Relaxed structures from a DFT study of In on Ga's site at the threading screw (c-type) dislocation in GaN (P63mc)

They can include metastable forms and reference structures, such as a clean host or a free molecule. Learned potentials proposed many of the starting structures, and made any amorphous part.

The defect in the dipole's cell (Ga335InN336, charge +2), relaxed in r2SCAN:
672
Lattice="17.5781 -19.2567 2.5678 20.6375 19.2567 -2.5087 0 0 10.3674" pbc="T T T"
N 15.374 13.307 -1.392
N 16.965 10.537 -1.341
N 23.313 10.563 -1.304
N 24.894 13.331 -1.291
N 20.138 10.553 -1.245
N 18.543 13.316 -1.189
N 21.72 13.325 -1.161
N 23.29 16.094 -0.988
Ga 13.753 8.7 -0.918
Ga 26.516 8.737 -0.884
N 20.111 16.086 -0.946
Ga 15.346 11.453 -0.802
Ga 15.349 5.953 -0.661
Ga 24.917 5.989 -0.674
Ga 16.943 8.704 -0.686
Ga 23.327 8.729 -0.667
Ga 24.922 11.478 -0.732
Ga 20.135 8.718 -0.6
Ga 18.536 11.46 -0.62
Ga 21.729 11.47 -0.598
Ga 16.931 14.209 -0.572
Ga 18.542 5.965 -0.512
Ga 21.73 5.98 -0.514
Ga 20.125 14.212 -0.46
Ga 23.318 14.221 -0.508
Ga 16.956 3.216 -0.332
Ga 20.14 3.226 -0.282
Ga 23.314 3.245 -0.347
N 4.26 3.235 -0.242
Ga 18.514 16.957 -0.238
Ga 21.7 16.964 -0.222
Ga 12.213 0.476 0
Ga 15.389 0.471 -0.018
Ga 18.566 0.472 -0.003
Ga 21.731 0.483 0.007
Ga 24.864 0.517 -0.015
N 32.916 3.261 -0.022
N 7.502 3.224 0.073
Ga 2.64 2.286 0.239
N 9.306 0.32 0.28
Ga 23.373 -2.267 0.376
Ga 5.831 2.281 0.367
Ga 34.503 2.267 0.39
N 28.237 -3.175 0.49
Ga 13.832 -2.283 0.468
N 9.052 5.949 0.509
N 31.232 5.962 0.487
Ga 26.546 -2.252 0.612
In 31.255 2.073 0.565
N 29.469 3.258 0.694
N 10.619 8.702 0.696
N 29.657 8.735 0.739
Ga 24.973 -5.025 0.781
N 8.956 -3.149 0.773
N 10.732 3.215 0.821
N 7.43 -5.923 0.919
Ga 12.248 -5.033 0.896
Ga 10.652 -2.271 0.904
Ga 9.049 2.397 0.883
Ga 7.394 5.035 0.881
Ga 32.891 5.031 0.855
N 28.054 5.986 0.945
N 12.222 5.945 0.974
N 13.793 8.697 1.037
Ga 10.652 -7.771 1.138
Ga 26.564 -7.789 1.08
N 26.481 8.742 1.07
Ga 28.143 -5.014 1.186
N 31.354 -3.148 1.157
Ga 8.985 7.782 1.152
N 15.39 11.441 1.151
N 24.897 11.502 1.223
N 5.814 -3.164 1.319
N 26.46 3.183 1.349
Ga 29.703 5.053 1.345
N 15.374 5.923 1.296
N 24.897 5.962 1.28
N 16.965 8.688 1.268
N 23.312 8.725 1.286
N 18.553 11.465 1.333
Ga 29.738 -7.794 1.445
Ga 9.065 -4.993 1.358
N 13.8 3.144 1.434
Ga 10.583 5.037 1.395
N 18.552 5.934 1.442
N 21.727 5.95 1.44
N 20.138 8.708 1.353
N 21.724 11.482 1.355
N 16.974 14.224 1.38
N 23.306 14.255 1.446
Ga 7.477 -7.77 1.498
N 34.508 -3.162 1.521
Ga 29.701 -2.206 1.538
Ga 12.165 7.79 1.537
N 20.136 14.239 1.493
N 16.97 3.167 1.625
N 23.318 3.187 1.61
Ga 28.109 7.822 1.553
Ga 13.757 10.534 1.645
Ga 31.321 -5.037 1.682
N 7.174 -0.378 1.689
N 28.197 0.386 1.721
N 20.148 3.18 1.673
Ga 26.519 10.574 1.717
N 18.543 16.996 1.714
N 21.71 17.003 1.732
Ga 5.873 -5.035 1.786
N 4.167 -0.393 1.813
Ga 26.52 5.07 1.819
Ga 15.35 7.785 1.837
Ga 24.927 7.818 1.849
Ga 15.37 13.251 1.839
Ga 7.398 -2.274 1.893
N 1.022 -0.409 1.857
N 36.061 -0.409 1.925
N 32.851 -0.346 1.876
N 15.405 0.401 1.939
N 24.952 0.42 1.948
Ga 28.091 2.33 1.851
Ga 13.757 5.036 1.868
Ga 16.952 10.526 1.89
Ga 23.331 10.562 1.926
Ga 24.925 13.32 1.937
N 12.242 0.32 1.963
N 18.582 0.419 1.954
N 21.765 0.426 1.964
Ga 18.545 7.792 1.994
Ga 21.737 7.807 1.999
Ga 20.14 10.546 1.986
Ga 18.544 13.284 2.039
N 29.455 -0.261 2.098
Ga 12.225 2.253 2.051
Ga 16.952 5.044 2.094
Ga 23.331 5.064 2.082
Ga 21.731 13.302 2.068
Ga 4.243 -2.284 2.195
Ga 32.893 -2.286 2.156
N 2.626 2.349 2.194
Ga 20.144 5.053 2.159
Ga 23.316 16.055 2.24
N 15.43 -16.029 2.308
N 18.626 -16.023 2.254
N 17.011 -2.334 2.269
N 20.204 -2.326 2.254
N 23.406 -2.324 2.336
Ga 8.78 0.359 2.31
Ga 15.383 2.294 2.312
Ga 24.916 2.322 2.281
N 5.814 2.371 2.316
Ga 20.125 16.041 2.282
N 13.828 -2.349 2.421
Ga 18.562 2.301 2.391
Ga 21.741 2.31 2.39
N 34.44 2.349 2.356
N 17.009 -13.286 2.503
N 20.219 -13.286 2.512
N 18.611 -5.069 2.477
N 21.81 -5.064 2.528
N 18.612 -10.547 2.603
N 17.011 -7.808 2.624
N 20.214 -7.807 2.612
N 15.414 -5.074 2.574
N 26.633 -2.336 2.593
Ga 2.598 0.46 2.596
Ga 5.705 0.47 2.602
N 13.804 -13.276 2.657
N 23.43 -13.294 2.696
N 15.408 -10.544 2.682
N 21.819 -10.548 2.683
N 25.007 -5.051 2.737
Ga 13.854 -0.453 2.745
Ga 17.003 -0.452 2.692
Ga 20.175 -0.446 2.696
Ga 23.352 -0.435 2.722
Ga 26.534 -0.428 2.723
Ga 34.485 0.45 2.692
Ga 37.655 0.453 2.671
Ga 17.036 -16.976 2.807
N 13.809 -7.807 2.79
N 23.414 -7.802 2.752
Ga 31.395 0.57 2.796
N 31.204 2.44 2.772
N 7.435 5.038 2.835
N 32.852 5.091 2.815
N 25.017 -10.553 2.917
N 12.201 -10.533 2.91
N 12.222 -5.072 2.85
N 10.665 -2.36 2.873
N 8.981 2.226 2.851
N 26.601 -7.802 3.035
Ga 18.612 -3.201 2.97
Ga 21.795 -3.193 3.008
Ga 4.204 3.211 2.984
Ga 15.427 -14.222 3.126
Ga 18.613 -14.22 3.061
N 10.609 -7.764 3.095
N 28.197 -5.068 3.144
Ga 15.441 -3.207 3.056
Ga 10.807 -0.497 3.081
N 9.033 7.762 3.11
Ga 21.796 -14.221 3.152
Ga 17.019 -11.467 3.235
Ga 20.204 -11.465 3.239
Ga 17.026 -5.958 3.196
Ga 20.206 -5.953 3.176
Ga 24.987 -3.172 3.184
Ga 15.431 -8.712 3.337
Ga 18.614 -8.711 3.252
Ga 21.796 -8.708 3.32
Ga 23.386 -5.946 3.307
N 9.011 -4.976 3.32
Ga 12.295 -3.225 3.343
Ga 7.377 3.165 3.292
Ga 32.881 3.224 3.25
N 29.632 5.05 3.3
Ga 13.835 -11.459 3.387
Ga 23.385 -11.468 3.404
N 29.784 -7.801 3.402
Ga 13.849 -5.966 3.374
N 10.631 4.972 3.359
Ga 24.972 -8.714 3.537
N 7.434 -7.748 3.455
N 29.913 -2.482 3.495
N 12.206 7.754 3.494
N 28.067 7.806 3.509
Ga 12.239 -8.7 3.567
Ga 26.55 -5.959 3.604
N 31.411 -5.088 3.63
N 13.792 10.527 3.601
Ga 10.653 -11.461 3.684
Ga 10.653 -5.931 3.722
N 5.844 -4.975 3.744
Ga 28.167 -3.25 3.705
Ga 8.981 5.927 3.735
Ga 31.294 5.962 3.71
N 26.486 10.569 3.672
N 27.982 2.272 3.809
N 13.8 4.989 3.825
N 26.467 5.045 3.775
N 15.379 7.764 3.792
N 24.897 7.803 3.803
N 16.968 10.532 3.842
N 15.382 13.294 3.791
Ga 9.064 -8.69 3.901
Ga 28.149 -8.716 3.869
N 7.425 -2.158 3.853
Ga 29.666 3.228 3.903
N 18.556 7.778 3.947
Ga 10.573 8.698 3.924
N 20.141 10.55 3.938
N 23.313 10.563 3.88
N 24.894 13.33 3.892
Ga 29.747 -5.976 4.034
Ga 9.065 -3.16 3.986
N 12.254 2.188 4
Ga 10.608 3.168 4.045
N 16.97 5.011 4.048
N 23.309 5.037 4.036
N 21.727 7.793 3.952
Ga 29.703 8.727 3.966
N 18.55 13.308 3.992
N 21.722 13.323 4.022
Ga 7.476 -5.928 4.146
N 32.981 -2.27 4.099
N 4.251 -2.232 4.15
Ga 29.739 -0.729 4.126
N 20.143 5.025 4.112
N 24.882 2.283 4.233
Ga 12.164 5.941 4.203
Ga 28.106 5.987 4.168
N 20.117 16.082 4.237
N 23.291 16.093 4.196
N 15.387 2.248 4.266
N 18.562 2.264 4.345
N 21.731 2.273 4.344
Ga 13.754 8.698 4.266
Ga 26.518 8.735 4.299
Ga 31.395 -3.32 4.402
Ga 15.349 11.445 4.383
Ga 5.888 -3.177 4.546
N 2.64 0.5 4.548
N 5.838 0.536 4.532
Ga 15.352 5.953 4.524
Ga 24.92 5.991 4.51
Ga 16.945 8.701 4.498
Ga 23.328 8.728 4.517
Ga 24.922 11.477 4.452
N 16.974 -0.489 4.647
N 20.162 -0.482 4.65
N 34.473 0.482 4.645
N 37.664 0.491 4.625
Ga 26.497 3.271 4.575
Ga 20.137 8.715 4.584
Ga 18.539 11.454 4.563
Ga 21.731 11.468 4.586
Ga 16.94 14.196 4.609
Ga 34.526 -3.238 4.742
N 13.763 -0.499 4.7
N 23.33 -0.48 4.676
N 26.454 -0.463 4.69
N 31.256 0.356 4.719
Ga 13.761 3.209 4.662
Ga 18.545 5.963 4.672
Ga 21.733 5.978 4.67
Ga 20.128 14.209 4.724
Ga 23.319 14.22 4.675
N 17.01 -16.918 4.764
Ga 23.322 3.245 4.839
N 18.599 -3.225 4.925
Ga 7.475 -0.405 4.931
Ga 27.986 0.609 4.899
N 4.25 3.239 4.941
Ga 16.96 3.215 4.853
Ga 20.145 3.225 4.902
Ga 18.521 16.951 4.944
N 18.609 -14.175 5.016
N 15.387 -3.227 5.012
N 21.807 -3.222 4.964
N 10.428 -0.352 5.038
Ga 21.703 16.962 4.961
N 15.409 -14.178 5.082
N 21.808 -14.172 5.105
N 17.004 -5.963 5.15
N 20.213 -5.964 5.13
N 25.025 -3.212 5.146
Ga 1.05 -0.463 5.086
Ga 4.245 -0.453 5.051
Ga 32.899 -0.534 5.104
Ga 36.079 -0.476 5.149
N 17.009 -11.44 5.189
N 20.212 -11.44 5.192
N 18.611 -8.702 5.205
Ga 12.198 0.484 5.207
Ga 15.386 0.471 5.17
Ga 18.569 0.471 5.182
Ga 21.742 0.482 5.191
Ga 24.889 0.516 5.16
N 32.825 3.227 5.218
N 13.807 -11.435 5.342
N 15.405 -8.699 5.29
N 21.818 -8.707 5.274
N 13.793 -5.956 5.33
N 23.421 -5.963 5.263
N 12.156 -3.197 5.304
N 7.493 3.226 5.256
N 23.416 -11.458 5.358
N 9.24 0.418 5.404
Ga 2.631 2.288 5.422
Ga 15.423 -16.055 5.536
Ga 18.606 -16.049 5.483
N 12.199 -8.696 5.523
N 25.016 -8.721 5.493
Ga 17.007 -2.283 5.498
Ga 20.194 -2.279 5.482
N 10.609 -11.454 5.641
N 26.619 -5.96 5.563
Ga 23.381 -2.267 5.562
Ga 5.819 2.287 5.554
Ga 34.471 2.262 5.577
Ga 17.017 -13.299 5.732
Ga 20.198 -13.295 5.741
N 10.588 -5.931 5.68
Ga 18.611 -5.035 5.707
N 28.254 -3.178 5.666
Ga 13.822 -2.281 5.652
N 9.053 5.946 5.693
N 31.232 5.975 5.668
Ga 18.611 -10.543 5.834
N 28.198 -8.73 5.826
Ga 20.206 -7.788 5.842
Ga 15.426 -5.036 5.805
Ga 21.796 -5.031 5.757
Ga 26.569 -2.253 5.806
Ga 13.842 -13.29 5.881
Ga 23.382 -13.309 5.921
Ga 15.429 -10.541 5.911
Ga 21.796 -10.545 5.912
N 9.02 -8.694 5.857
Ga 17.021 -7.788 5.855
Ga 31.274 2.328 5.918
N 29.589 3.225 5.861
N 10.62 8.7 5.88
N 29.657 8.734 5.923
Ga 13.834 -7.788 6.019
Ga 23.39 -7.788 5.982
N 29.792 -5.959 5.991
Ga 24.978 -5.022 5.964
N 8.942 -3.145 5.96
N 10.736 3.213 6.017
Ga 32.884 5.048 6.042
Ga 24.978 -10.556 6.145
Ga 12.242 -10.538 6.137
N 7.428 -5.923 6.101
Ga 12.242 -5.026 6.08
Ga 10.631 -2.266 6.117
Ga 9.042 2.395 6.074
Ga 7.391 5.036 6.065
N 28.061 5.972 6.123
N 12.223 5.944 6.158
N 13.794 8.694 6.221
Ga 10.651 -7.77 6.322
Ga 26.565 -7.79 6.263
N 31.389 -3.182 6.33
Ga 8.985 7.78 6.336
N 26.484 8.734 6.254
N 15.392 11.436 6.336
Ga 28.148 -5.018 6.372
N 24.898 11.497 6.407
Ga 9.061 -4.992 6.543
N 5.812 -3.164 6.504
N 26.511 3.166 6.529
Ga 29.71 5.048 6.509
N 15.374 5.919 6.48
N 24.907 5.951 6.465
N 16.966 8.685 6.452
N 20.141 8.704 6.537
N 23.315 8.719 6.47
N 18.556 11.458 6.516
N 21.726 11.479 6.539
Ga 29.739 -7.798 6.629
N 13.8 3.137 6.623
Ga 10.584 5.036 6.586
N 18.554 5.931 6.626
N 21.733 5.945 6.624
N 16.982 14.208 6.563
N 23.308 14.252 6.63
Ga 7.476 -7.77 6.681
N 34.527 -3.183 6.698
Ga 29.739 -2.257 6.728
Ga 12.165 7.789 6.721
Ga 28.112 7.813 6.733
N 20.139 14.234 6.677
N 28.301 0.35 6.849
N 16.973 3.165 6.81
N 23.337 3.18 6.794
Ga 13.758 10.532 6.829
Ga 31.331 -5.054 6.871
N 7.164 -0.378 6.866
N 20.155 3.177 6.857
Ga 26.52 10.568 6.9
N 18.548 16.988 6.898
N 21.714 17.001 6.916
Ga 5.873 -5.035 6.969
N 1.025 -0.411 7.041
N 4.167 -0.392 7.001
Ga 28.151 2.301 7.037
Ga 26.532 5.058 7.007
Ga 15.35 7.782 7.021
Ga 24.93 7.811 7.033
Ga 15.372 13.247 7.023
Ga 7.391 -2.262 7.081
N 32.901 -0.406 7.054
N 36.071 -0.415 7.107
N 15.407 0.395 7.125
N 18.587 0.418 7.137
N 21.777 0.424 7.147
N 24.985 0.408 7.122
Ga 13.756 5.031 7.052
Ga 16.953 10.523 7.074
Ga 23.333 10.558 7.11
Ga 24.925 13.315 7.12
N 29.556 -0.313 7.214
N 12.234 0.291 7.154
Ga 12.231 2.228 7.243
Ga 18.547 7.789 7.178
Ga 21.739 7.803 7.183
Ga 20.142 10.542 7.17
Ga 18.549 13.276 7.223
Ga 32.917 -2.324 7.34
Ga 16.953 5.042 7.278
Ga 20.146 5.051 7.343
Ga 23.337 5.059 7.266
Ga 21.734 13.299 7.252
N 18.613 -16.023 7.438
Ga 4.244 -2.283 7.377
N 20.208 -2.326 7.437
N 2.625 2.349 7.377
Ga 23.319 16.053 7.423
N 15.401 -16.028 7.492
N 17.014 -2.336 7.452
N 23.412 -2.326 7.52
Ga 8.801 0.345 7.499
Ga 15.385 2.289 7.497
Ga 24.94 2.312 7.461
N 34.463 2.334 7.532
N 5.808 2.371 7.503
Ga 20.131 16.037 7.465
N 13.833 -2.361 7.603
Ga 18.565 2.3 7.575
Ga 21.751 2.308 7.574
N 17.005 -13.289 7.687
N 20.215 -13.285 7.695
N 18.613 -5.07 7.661
N 21.811 -5.064 7.712
N 13.799 -13.282 7.838
N 18.611 -10.548 7.787
N 17.012 -7.811 7.807
N 20.214 -7.808 7.795
N 15.418 -5.078 7.758
N 26.644 -2.347 7.78
Ga 2.6 0.461 7.779
Ga 5.715 0.468 7.785
Ga 31.376 0.495 7.83
N 23.428 -13.293 7.878
N 15.407 -10.548 7.865
N 21.818 -10.548 7.866
N 23.414 -7.803 7.936
N 25.008 -5.055 7.919
Ga 13.846 -0.463 7.925
Ga 17.006 -0.454 7.875
Ga 20.181 -0.447 7.878
Ga 23.364 -0.437 7.905
Ga 26.554 -0.443 7.936
Ga 34.494 0.436 7.878
Ga 37.66 0.451 7.853
N 31.255 2.389 7.89
Ga 17.02 -16.974 7.988
N 13.813 -7.814 7.972
N 12.231 -5.091 8.031
N 8.965 2.26 8.038
N 7.425 5.054 8.019
N 32.849 5.093 7.989
N 25.016 -10.556 8.1
N 12.202 -10.534 8.093
N 10.681 -2.423 8.073
Ga 18.609 -14.22 8.245
N 26.599 -7.807 8.218
Ga 15.445 -3.211 8.239
Ga 18.615 -3.202 8.153
Ga 21.797 -3.193 8.192
Ga 4.202 3.212 8.168
Ga 15.423 -14.224 8.312
Ga 21.793 -14.219 8.335
N 10.61 -7.771 8.278
N 28.193 -5.081 8.328
Ga 10.717 -0.541 8.274
N 9.032 7.765 8.294
Ga 17.019 -11.469 8.419
Ga 20.203 -11.465 8.423
Ga 18.614 -8.712 8.436
Ga 17.028 -5.96 8.379
Ga 20.207 -5.953 8.36
Ga 24.99 -3.177 8.368
Ga 32.915 3.216 8.406
Ga 15.433 -8.717 8.52
Ga 21.796 -8.709 8.503
Ga 23.386 -5.947 8.49
N 9.01 -4.996 8.502
Ga 12.308 -3.246 8.534
Ga 7.375 3.179 8.466
N 10.628 4.974 8.545
N 29.626 5.054 8.472
Ga 13.834 -11.461 8.571
Ga 23.383 -11.469 8.587
N 7.433 -7.754 8.638
N 29.785 -7.806 8.585
Ga 13.855 -5.975 8.558
Ga 24.971 -8.716 8.721
N 29.908 -2.529 8.654
N 12.205 7.754 8.679
N 28.065 7.806 8.69
Ga 12.242 -8.702 8.751
Ga 26.547 -5.965 8.789
N 31.414 -5.098 8.82
N 13.79 10.53 8.785
Ga 10.654 -11.456 8.871
Ga 10.657 -5.938 8.903
N 5.844 -4.983 8.927
Ga 28.172 -3.264 8.896
Ga 8.978 5.929 8.917
Ga 31.296 5.953 8.897
N 26.486 10.57 8.855
N 7.43 -2.182 9.039
N 27.944 2.228 8.984
N 13.797 4.988 9.009
N 26.465 5.037 8.963
N 15.378 7.765 8.976
N 24.897 7.802 8.987
Ga 9.063 -8.692 9.085
Ga 28.148 -8.718 9.053
Ga 29.553 3.271 9.117
N 18.554 7.78 9.13
N 21.726 7.795 9.136
Ga 10.573 8.699 9.107
Ga 29.747 -5.981 9.217
Ga 9.076 -3.18 9.159
N 12.24 2.18 9.188
Ga 10.567 3.149 9.189
N 16.968 5.012 9.231
N 23.305 5.038 9.219
Ga 29.703 8.725 9.15
Ga 7.475 -5.935 9.33
N 32.996 -2.319 9.284
N 4.255 -2.236 9.333
Ga 29.69 -0.754 9.268
N 20.14 5.027 9.295
N 15.383 2.248 9.45
N 24.864 2.277 9.41
Ga 12.159 5.938 9.385
Ga 28.094 5.995 9.361
N 18.557 2.265 9.528
N 21.723 2.273 9.527
Ga 31.382 -3.321 9.586
Ga 5.888 -3.187 9.727
N 31.312 0.217 9.749
N 2.652 0.499 9.732
N 5.869 0.522 9.722
N 16.976 -0.49 9.83
N 20.155 -0.483 9.832
N 34.491 0.47 9.835
N 37.676 0.488 9.808
Ga 13.753 3.208 9.841
Ga 26.484 3.251 9.759
N 17.015 -16.919 9.944
Ga 34.539 -3.259 9.93
N 13.777 -0.506 9.883
N 23.309 -0.481 9.857
N 26.392 -0.48 9.893
N 18.598 -3.226 10.108
N 21.802 -3.224 10.148
Ga 7.51 -0.439 10.095
Ga 28.003 0.495 10.104
N 18.608 -14.176 10.199
N 15.393 -3.23 10.195
Ga 32.927 -0.577 10.249
Ga 4.257 -0.457 10.231
N 15.407 -14.181 10.267
N 21.805 -14.17 10.289
N 17.005 -5.965 10.333
N 20.211 -5.965 10.314
N 25.01 -3.222 10.328
Ga 1.06 -0.465 10.269
Ga 36.094 -0.482 10.333
N 10.497 -0.429 10.263
N 17.008 -11.442 10.373
N 20.211 -11.439 10.376
N 18.611 -8.703 10.389
N 23.418 -5.966 10.447
N 23.413 -11.453 10.541
N 13.807 -11.437 10.525
N 15.406 -8.702 10.474
N 21.816 -8.706 10.457
N 13.798 -5.964 10.514
N 12.178 -3.215 10.496
Ga 15.434 -16.059 10.719
Ga 18.608 -16.049 10.666
N 12.2 -8.699 10.707
N 25.015 -8.72 10.677
N 26.615 -5.961 10.748
Ga 17.008 -2.284 10.681
Ga 20.191 -2.28 10.665
N 10.607 -11.46 10.828
Ga 17.016 -13.3 10.916
Ga 20.196 -13.295 10.925
N 10.592 -5.935 10.863
Ga 18.611 -5.035 10.891
Ga 21.794 -5.032 10.941
Ga 18.61 -10.543 11.017
N 9.02 -8.696 11.041
N 28.197 -8.728 11.01
Ga 17.021 -7.79 11.038
Ga 20.204 -7.788 11.026
Ga 15.428 -5.039 10.988
Ga 13.84 -13.292 11.069
Ga 23.377 -13.302 11.106
Ga 15.428 -10.543 11.095
Ga 21.794 -10.544 11.096
Ga 13.836 -7.792 11.203
Ga 23.388 -7.789 11.165
N 29.788 -5.954 11.174
Ga 24.977 -10.555 11.329
Ga 12.242 -10.541 11.321
